Relaxed point defects in Li7BiS2 (C2/m)

Each is one defect in a periodic cell, named by the atoms that it adds and removes. Nearby atoms may have rearranged, and its site needn't be the most stable one. Unless it was free, the lattice is the bulk crystal's, which may come from another functional.

One S vacancy (Bi8Li56S15), relaxed in r2SCAN+rVV10:
79
Lattice="2.7233 5.9601 -8.1906 2.7233 -5.9601 -8.1906 -8.3815 0 -16.442" pbc="T T T"
S -2.287 -0.002 -27.993
Li -3.199 -1.55 -26.263
Li -3.2 1.546 -26.262
Li -1.196 -0.002 -25.547
Li -5.652 -4.438 -24.627
Li -5.654 -1.528 -24.641
Li -5.654 1.524 -24.638
Li -5.652 4.434 -24.627
Bi -3.484 -0.002 -23.867
Li -3.177 -3.002 -23.658
Li -3.176 2.998 -23.658
Li -1.206 -1.439 -22.963
Li -1.206 1.434 -22.963
S -6.222 -2.983 -22.413
S 0.701 -0.002 -22.391
S -6.222 2.979 -22.413
Li -4.411 -4.5 -21.674
Li -4.418 -1.462 -21.684
Li -4.417 1.459 -21.684
Li -4.411 4.495 -21.674
S -2.115 -2.989 -21.228
S -2.116 2.984 -21.228
Li -7.019 -1.492 -20.53
Li -0.11 -1.501 -20.52
Li -7.019 1.489 -20.53
Li -0.11 1.496 -20.521
S -5.017 -0.002 -19.814
Li -2.775 -4.452 -19.367
Li -2.76 -1.505 -19.389
Li -2.759 1.5 -19.388
Li -2.777 4.447 -19.367
S -0.892 -0.002 -18.676
Li -5.92 -1.533 -18.068
Li 1.025 -1.43 -18.073
Li 1.025 1.426 -18.073
Li -5.92 1.529 -18.068
Li -3.907 -0.002 -17.283
Bi -3.639 -2.974 -17.169
Bi -3.639 2.969 -17.169
Bi 3.281 -0.002 -17.139
Li -1.411 -1.473 -16.614
Li -1.411 1.468 -16.612
Li -1.476 -4.51 -16.391
Li -1.475 4.506 -16.393
Bi -6.201 -0.002 -15.66
Bi 0.694 -2.968 -15.643
Bi 0.694 2.965 -15.643
Li 0.994 -0.003 -15.449
Li -3.869 -1.443 -14.759
Li -3.87 1.437 -14.759
Li 2.984 -1.542 -14.735
Li 2.985 1.538 -14.736
Li -0.311 -1.516 -13.484
Li -0.302 1.511 -13.48
Li -0.209 -4.441 -13.445
Li -0.211 4.436 -13.446
S 2.089 -0.001 -13.014
Li 4.071 -1.485 -12.277
Li 4.072 1.481 -12.278
Li -2.912 -1.527 -12.19
Li -2.909 1.521 -12.192
S -0.844 -2.972 -11.59
S -0.843 2.968 -11.589
Li 1.432 -1.467 -11.176
Li 1.435 1.462 -11.174
Li 1.475 -4.503 -11.14
Li 1.474 4.499 -11.14
S 3.273 -2.98 -10.396
S -3.675 -0.002 -10.37
S 3.273 2.976 -10.397
Li -1.735 -1.431 -9.832
Li -1.735 1.428 -9.832
Li 0.265 -2.978 -9.14
Li 0.265 2.973 -9.14
Bi 0.55 -0.002 -8.949
Li -1.734 -0.002 -7.25
Li 0.264 -1.548 -6.551
Li 0.263 1.544 -6.551
S -0.65 -0.002 -4.821
